Relaxed structures from a DFT study of a free-standing 0.46 nm diameter [100] nanowire of Mo2N (I41/amd); 6 atoms per repeat

They can include metastable forms, forms that only their symmetry keeps from distorting, and reference structures, such as a clean host or a free molecule. Many lattices were held, and may come from another functional.

A wire (4 Mo and 2 N atoms), relaxed in PBEsol:
6
Lattice="4.2553 0 0 0 14.3 0 0 -7.15 12.3842" pbc="T F F"
N 2.128 4.314 5.033
Mo 0 4.097 5.339
Mo 2.128 2.314 5.483
Mo 0 2.314 6.901
Mo 2.128 4.097 7.045
N 0 4.314 7.352

A wire (4 Mo and 2 N atoms, spin-polarized), relaxed in r2SCAN:
6
Lattice="4.2553 0 0 0 14.3 0 0 -7.15 12.3842" pbc="T F F"
N 2.128 4.323 5.014
Mo 0 4.095 5.338
Mo 2.128 2.307 5.485
Mo 0 2.307 6.899
Mo 2.128 4.095 7.047
N 0 4.323 7.37
